Relaxed structures from a DFT study of a free-standing 0.8 nm thick (111) film of Co (Fm-3m); 4 atomic layers

They can include metastable forms, forms that only their symmetry keeps from distorting, and reference structures, such as a clean host or a free molecule. Many lattices were held, and may come from another functional.

A film (4 Co atoms, net moment 6.7 μB), relaxed in PBEsol:
4
Lattice="2.4482 0 0 1.2241 2.1202 0 0 0 21" pbc="T T F"
Co 0 0 7.544
Co 2.448 1.413 9.472
Co 1.224 0.707 11.528
Co 0 0 13.456
